Relaxed surfaces of BiSnO2Br (Cmcm)

Miller indices refer to the conventional cell with roughly a = 5.5 Å, b = 12.9 Å, c = 5.5 Å. A slab's termination, or an adsorbate's site, needn't be the most stable one. Unless it was free, the lattice is the bulk crystal's, which may come from another functional.

A (010) slab (6 Bi, 6 Br, 12 O and 6 Sn atoms), relaxed in r2SCAN+rVV10:
30
Lattice="5.5559 0 0 0 5.5617 0 0 0 33.0311" pbc="T T F"
Br 4.167 0 7.469
Sn 1.389 0 9.106
Bi 4.167 2.781 9.186
O 0.014 1.432 10.331
O 2.764 1.432 10.331
O 0.014 4.13 10.331
O 2.764 4.13 10.331
Sn 4.167 0 11.477
Bi 1.389 2.781 11.531
Br 1.389 0 13.405
Br 4.167 2.781 13.45
Bi 4.167 0 15.341
Sn 1.389 2.781 15.347
O 0 1.369 16.516
O 2.778 1.369 16.516
O 0 4.192 16.516
O 2.778 4.192 16.516
Bi 1.389 0 17.69
Sn 4.167 2.781 17.684
Br 4.167 0 19.626
Br 1.389 2.781 19.581
Bi 4.167 2.781 21.5
Sn 1.389 0 21.554
O 2.792 1.432 22.7
O 5.542 1.432 22.7
O 2.792 4.13 22.7
O 5.542 4.13 22.7
Bi 1.389 2.781 23.845
Sn 4.167 0 23.925
Br 1.389 0 25.562

A (152) slab (12 Bi, 12 Br, 24 O and 12 Sn atoms), relaxed in r2SCAN+rVV10 with the first 23 atoms held:
60
Lattice="8.7805 0 0 -0.0073 12.4337 0 0 0 24.9966" pbc="T T F"
O 7.453 3.75 10.742
O 7.449 9.967 10.742
Br 3.086 0.622 10.75
Bi 8.724 11.813 11.127
Bi 5.307 10.57 11.222
O 6.586 6.199 11.607
Br 2.172 9.327 11.598
O 6.582 12.416 11.607
Sn 7.845 8.083 12.003
Sn 4.432 6.84 12.102
O 5.695 2.508 12.498
Br 1.325 5.597 12.507
O 5.691 8.725 12.498
Bi 6.97 4.354 12.883
Bi 3.553 3.111 12.978
Br 0.418 1.867 13.354
O 4.828 4.956 13.363
O 4.824 11.173 13.363
Sn 6.091 0.624 13.759
Sn 2.671 11.815 13.858
O 3.937 1.266 14.254
O 3.933 7.482 14.254
Br 8.344 10.572 14.263
Br 7.014 3.153 7.356
O 2.245 12.357 7.415
Bi 0.112 0.702 7.791
Bi 3.473 1.51 8.056
Br 5.721 11.842 8.062
O 1.281 8.667 8.239
O 1.479 2.331 8.253
Sn 7.965 9.302 8.552
Sn 2.485 10.422 8.567
O 0.456 5.161 9.126
Br 4.953 8.028 9.062
O 0.471 11.174 9.051
Bi 7.082 5.548 9.457
Bi 1.637 6.977 9.557
Br 3.949 4.361 9.686
O 8.335 1.167 9.854
O 8.324 7.521 9.915
Sn 0.941 3.323 10.131
Sn 6.266 1.893 10.287
Bi 5.149 9.334 14.608
Bi 1.681 7.976 14.826
O 3.067 3.679 15.09
O 3.069 9.972 15.108
Br 7.456 6.928 15.193
Sn 4.289 5.675 15.541
Sn 1.021 4.328 15.602
O 2.188 6.125 15.833
O 2.222 0.013 15.897
Br 6.463 3.087 16.024
Bi 0.134 0.719 16.263
Bi 3.517 1.848 16.343
O 1.191 8.91 16.738
O 1.403 2.405 16.8
Br 5.665 11.855 16.853
Sn 8.088 9.652 17.213
Sn 2.489 10.568 17.237
O 0.42 11.378 17.522

A (170) slab (14 Bi, 14 Br, 28 O and 14 Sn atoms), relaxed in r2SCAN+rVV10:
70
Lattice="5.5559 0 0 0 20.4308 0 0 0 28.776" pbc="T T F"
Br 4.167 17.487 7.365
Bi 4.167 0.183 8.211
O 2.846 1.841 8.908
O 5.488 1.841 8.908
Sn 1.389 17.994 8.971
Br 4.167 12.34 9.134
Sn 4.167 3.366 9.489
O 0.017 19.72 9.639
O 2.761 19.72 9.639
Bi 4.167 15.431 9.934
Bi 1.389 1.043 10.331
O 0.007 17.095 10.612
O 2.771 17.095 10.612
Sn 1.389 12.802 10.739
Br 4.167 7.133 10.809
Sn 4.167 18.783 11.235
Br 1.389 4.328 11.287
O 0.018 14.541 11.443
O 2.76 14.541 11.443
Bi 4.167 10.201 11.699
Br 4.167 1.849 12.048
Bi 1.389 16.2 12.168
Sn 1.389 7.545 12.4
O 0.02 11.871 12.36
O 2.758 11.871 12.36
Sn 4.167 13.557 12.999
Br 1.389 19.461 13.038
Bi 4.167 5.013 13.238
O 0.002 9.32 13.199
O 2.776 9.32 13.199
Bi 1.389 10.955 13.902
O 0.008 6.602 13.988
O 2.77 6.602 13.988
Br 4.167 16.843 13.958
Sn 1.389 2.33 14.061
Sn 4.167 8.268 14.715
O 2.786 3.996 14.788
O 5.548 3.996 14.788
Br 1.389 14.186 14.818
Bi 4.167 20.074 14.874
Bi 1.389 5.585 15.538
O 2.78 1.278 15.577
O 5.554 1.278 15.577
Br 4.167 11.568 15.738
Sn 1.389 17.472 15.777
Sn 4.167 3.053 16.376
O 2.798 19.158 16.416
O 5.536 19.158 16.416
Bi 4.167 14.829 16.608
Br 1.389 8.749 16.728
Bi 1.389 0.397 17.077
O 2.796 16.488 17.333
O 5.538 16.488 17.333
Br 4.167 6.27 17.489
Sn 1.389 12.246 17.541
Br 1.389 3.465 17.967
Sn 4.167 18.226 18.037
O 2.785 13.934 18.164
O 5.549 13.934 18.164
Bi 4.167 9.555 18.445
Bi 1.389 15.598 18.842
O 2.795 11.309 19.137
O 5.539 11.309 19.137
Sn 1.389 7.232 19.287
Br 1.389 18.689 19.642
Sn 4.167 13.034 19.805
O 0.068 8.757 19.868
O 2.71 8.757 19.868
Bi 1.389 10.416 20.565
Br 1.389 13.542 21.411

A (171) slab (14 Bi, 14 Br, 28 O and 14 Sn atoms), relaxed in r2SCAN+rVV10:
70
Lattice="7.8613 0 0 -1.951 15.0917 0 0 0 27.3491" pbc="T T F"
Br 4.834 12.274 7.394
Sn 2.869 14.709 8.155
Bi -1.056 14.661 8.259
O 0.821 1.712 8.508
O 4.934 1.735 8.56
Br 0.987 8.661 8.996
O 2.875 0.107 9.319
O 4.859 15.075 9.256
Sn 2.91 2.272 9.387
Bi 6.782 2.177 9.602
Sn -0.947 11.059 9.738
Bi 2.929 11.137 9.787
O 2.86 13.387 10.035
O -0.961 13.43 10.086
Br 4.973 5.007 10.531
Br 0.96 5.069 10.563
O 0.982 11.634 10.832
O 4.883 11.573 10.835
Sn 4.882 13.789 11.151
Bi 0.964 13.873 11.19
Sn 2.934 7.485 11.276
Bi -0.91 7.457 11.355
O -0.995 9.837 11.6
O 2.973 9.877 11.64
Br 4.862 1.404 11.949
Br 1 1.405 11.972
O 0.98 8.014 12.42
O 4.974 8.068 12.412
Sn 0.985 10.258 12.679
Bi 4.937 10.253 12.693
Bi 2.938 4.036 13.003
Sn 6.883 3.985 13.029
O 2.924 6.257 13.224
O 6.924 6.258 13.257
Br -0.945 12.921 13.648
Br 2.937 12.92 13.701
O 1.019 4.493 14.125
O 4.88 4.492 14.092
Bi 1.004 6.713 14.346
Sn 4.922 6.764 14.32
Sn 2.958 0.492 14.67
Bi 6.867 0.496 14.656
O 2.963 2.736 14.929
O 6.831 2.682 14.937
Br -0.919 9.345 15.4
Br 2.943 9.345 15.377
O 0.97 0.872 15.709
O 4.938 0.913 15.749
Bi 4.853 3.292 15.994
Sn 1.009 3.264 16.073
Bi 1.027 11.968 16.159
Sn 4.971 12.052 16.198
O 1.01 14.208 16.517
O 4.97 14.268 16.514
Br 2.983 5.68 16.786
Br 6.831 5.742 16.818
O 2.953 12.411 17.263
O -0.868 12.454 17.314
Bi -0.937 14.704 17.563
Sn 2.939 14.782 17.611
Bi 5.022 8.573 17.747
Sn 1.033 8.478 17.962
O 1.068 10.642 18.03
O 4.994 10.766 18.093
Br 2.956 2.089 18.353
O -0.991 9.015 18.789
O 3.122 9.038 18.841
Bi 3.048 11.18 19.09
Sn -0.877 11.132 19.194
Br 5.019 13.567 19.955

A (241) slab (12 Bi, 12 Br, 24 O and 12 Sn atoms), relaxed in r2SCAN+rVV10:
60
Lattice="8.7805 0 0 -3.5109 11.2533 0 0 0 26.0717" pbc="T T F"
O 2.218 1.217 7.359
Sn -0.958 10.429 7.549
Br 2.345 11.19 7.741
Bi 0.001 1.368 8.055
O 3.018 4.666 8.313
O -2.926 10.513 8.278
Bi 3.402 2.59 8.659
Br 6.675 3.693 8.689
Sn 0.951 5.076 8.865
O 1.287 2.823 9.262
O 3.909 8.354 9.288
Sn 4.242 6.154 9.44
Br -1.344 7.619 9.523
Bi 1.874 8.807 9.892
O 8.323 0.912 10.147
O 2.198 6.48 10.178
Bi 5.252 9.749 10.257
Br -0.437 11.151 10.422
Sn 6.219 1.189 10.807
O 0.418 4.641 11.087
O 3.052 10.218 11.11
Sn 0.774 2.352 11.406
Br 3.919 3.67 11.534
Bi 7.072 4.918 11.779
O 7.466 2.709 12.104
O 1.317 8.289 12.054
Bi 1.659 6.078 12.307
Br 4.832 7.295 12.486
Sn -0.851 8.623 12.775
O -0.473 6.396 12.968
O 5.73 0.751 13.104
Sn 2.598 9.778 13.296
Br -3.085 11.106 13.586
Bi 3.598 1.069 13.765
O 6.572 4.439 13.968
O 0.43 10.112 14.017
Bi 6.966 2.229 14.293
Br 1.338 3.477 14.538
Sn 4.483 4.795 14.665
O 4.839 2.506 14.985
O -1.305 8.182 14.961
Sn -0.961 5.959 15.265
Br 2.184 7.249 15.65
Bi 5.276 8.651 15.815
O 3.06 0.667 15.894
O 5.715 6.235 15.924
Bi -0.128 9.593 16.18
Br 3.091 10.782 16.549
Sn 1.015 0.994 16.631
O 3.971 4.324 16.809
O -2.162 10.047 16.783
Sn 4.307 2.071 17.207
Br 7.363 3.454 17.383
Bi 1.856 4.557 17.412
O 2.24 2.481 17.758
O 4.672 7.887 17.793
Bi 5.257 5.779 18.017
Br -0.599 7.211 18.331
Sn 2.705 7.971 18.523
O 3.039 5.931 18.713

A (151) slab (10 Bi, 10 Br, 20 O and 10 Sn atoms), relaxed in r2SCAN+rVV10:
50
Lattice="7.8613 0 0 1.9755 11.6215 0 0 0 24.9166" pbc="T T F"
Br 8.805 7.628 7.386
O 0.851 0.66 7.842
Sn 6.83 10.143 7.795
O 4.96 0.683 7.908
Bi 2.904 10.127 7.899
Sn 2.958 1.322 8.656
O 8.821 10.678 8.833
Bi 6.825 1.27 8.864
O 4.877 10.787 8.869
Br 4.966 4.211 9.387
Br 0.969 4.276 9.412
Sn 2.943 6.744 9.811
O 6.833 9.128 9.807
Bi 6.938 6.747 9.876
O 2.973 9.182 9.88
O 8.831 7.438 10.862
O 4.962 7.472 10.865
Bi 4.938 9.684 10.88
Sn 8.813 9.652 10.859
Br 1.01 0.837 11.322
Br 4.881 0.84 11.294
O 2.915 5.801 11.886
O 6.927 5.807 11.931
Sn 6.881 3.529 11.995
Bi 2.942 3.571 11.965
Sn 4.923 6.441 12.922
O 1.028 4.17 13.031
O 4.877 4.164 12.986
Bi 8.863 6.4 12.952
Br 2.933 9.134 13.595
Br 6.924 9.131 13.622
Bi 6.866 0.287 14.037
Sn 2.991 0.319 14.058
O 2.973 2.533 14.055
O 6.842 2.499 14.052
O 0.97 0.789 15.037
Bi 4.866 3.224 15.04
O 4.972 0.843 15.11
Sn 1 3.227 15.106
Br 2.974 5.695 15.505
Br 6.838 5.76 15.53
O 8.903 10.806 16.048
Bi 4.98 8.701 16.053
O 4.959 10.914 16.084
Sn 8.846 8.648 16.261
O 6.844 9.287 17.008
Bi 3.014 11.465 17.018
O 3.092 9.311 17.075
Sn 6.95 11.45 17.122
Br 2.999 2.343 17.53

A (150) slab (10 Bi, 10 Br, 20 O and 10 Sn atoms), relaxed in r2SCAN+rVV10:
50
Lattice="5.5559 0 0 0 15.2257 0 0 0 26.8864" pbc="T T F"
Br 4.167 11.381 7.413
Bi 4.167 14.558 7.899
O 2.844 1.068 8.394
O 5.489 1.068 8.394
Sn 4.167 2.649 8.783
Sn 1.389 12.054 8.97
O 0.015 13.845 9.424
O 2.763 13.845 9.424
Br 4.167 6.5 9.675
Bi 1.389 0.445 9.9
Bi 4.167 9.626 10.236
Br 1.389 3.785 10.463
O 0.014 11.368 10.71
O 2.764 11.368 10.71
Sn 4.167 13.105 11.124
Sn 1.389 7.092 11.224
Br 4.167 1.417 11.512
O 0.004 8.928 11.829
O 2.774 8.928 11.829
Bi 4.167 4.669 12.331
Bi 1.389 10.639 12.345
Br 1.389 13.944 12.835
O 0.007 6.328 12.904
O 2.771 6.328 12.904
Sn 1.389 2.099 13.439
Sn 4.167 8.058 13.448
O 2.785 3.83 13.982
O 5.548 3.83 13.982
Br 4.167 11.44 14.051
Bi 4.167 14.745 14.542
Bi 1.389 5.489 14.556
O 2.782 1.23 15.058
O 5.552 1.23 15.058
Br 1.389 8.741 15.375
Sn 4.167 3.066 15.662
Sn 1.389 12.279 15.763
O 2.792 14.016 16.177
O 5.542 14.016 16.177
Br 4.167 6.373 16.423
Bi 1.389 0.532 16.65
Bi 4.167 9.713 16.987
Br 1.389 3.657 17.212
O 2.793 11.539 17.463
O 5.541 11.539 17.463
Sn 4.167 13.329 17.916
Sn 1.389 7.509 18.103
O 0.066 9.09 18.492
O 2.711 9.09 18.492
Bi 1.389 10.826 18.987
Br 1.389 14.002 19.474

A (171) slab (14 Bi, 14 Br, 28 O and 14 Sn atoms), relaxed in r2SCAN+rVV10:
70
Lattice="7.8613 0 0 -1.951 15.0917 0 0 0 25.4875" pbc="T T F"
Sn 3.009 14.708 7.325
Bi -0.947 14.724 7.416
O 0.893 1.725 7.637
O 5.037 1.721 7.663
Br 0.986 8.788 8.039
Br 4.949 8.789 7.994
O 2.992 0.111 8.295
O 4.933 15.089 8.4
Sn 3.104 2.289 8.504
Sn -0.967 10.962 8.721
Bi 6.91 2.204 8.76
Bi 2.96 11.036 8.855
O 2.936 13.428 9.116
O -0.915 13.581 9.235
Br 0.937 5.013 9.555
Br 4.973 5.019 9.577
O 1.029 11.624 9.903
O 4.915 11.613 9.878
Bi -0.959 7.437 10.345
Sn 2.966 7.429 10.306
Bi 1.042 13.815 10.29
Sn 4.931 13.798 10.287
O -0.974 9.844 10.575
O 2.983 9.873 10.678
Br 4.859 1.41 11.02
Br 1.015 1.412 11.076
O 4.982 8.047 11.441
O 0.946 8.013 11.469
Sn 0.973 10.233 11.714
Bi 4.967 10.24 11.693
Bi 2.951 4.011 12.134
Sn 6.879 4 12.11
O 2.938 6.246 12.311
O 6.905 6.239 12.294
Br -0.915 12.928 12.711
Br 2.907 12.913 12.777
O 1.005 4.503 13.176
O 4.899 4.51 13.193
Bi 0.991 6.738 13.354
Sn 4.925 6.749 13.377
Sn 2.97 0.516 13.774
Bi 6.837 0.51 13.795
O 2.997 2.737 14.018
O 6.822 2.702 14.047
Br 2.928 9.337 14.412
Br -0.916 9.339 14.468
O 0.96 0.876 14.81
O 4.917 0.905 14.912
Bi 4.902 3.313 15.143
Sn 0.977 3.32 15.182
Bi 0.95 12.026 15.197
Sn 4.923 12.043 15.201
O 0.963 14.217 15.584
O 4.938 14.229 15.61
Br 3.006 5.737 15.933
Br 6.831 5.73 15.91
O 2.907 12.26 16.252
O -0.944 12.413 16.372
Bi -0.968 14.805 16.633
Bi 4.895 8.545 16.727
Sn 2.959 14.879 16.767
Sn 0.839 8.461 16.984
O 4.921 10.752 17.087
O 0.951 10.639 17.192
Br 2.957 1.961 17.449
Br 6.855 1.961 17.494
O -1.094 9.028 17.824
O 3.05 9.025 17.851
Bi 2.939 11.117 18.071
Sn -1.017 11.133 18.162
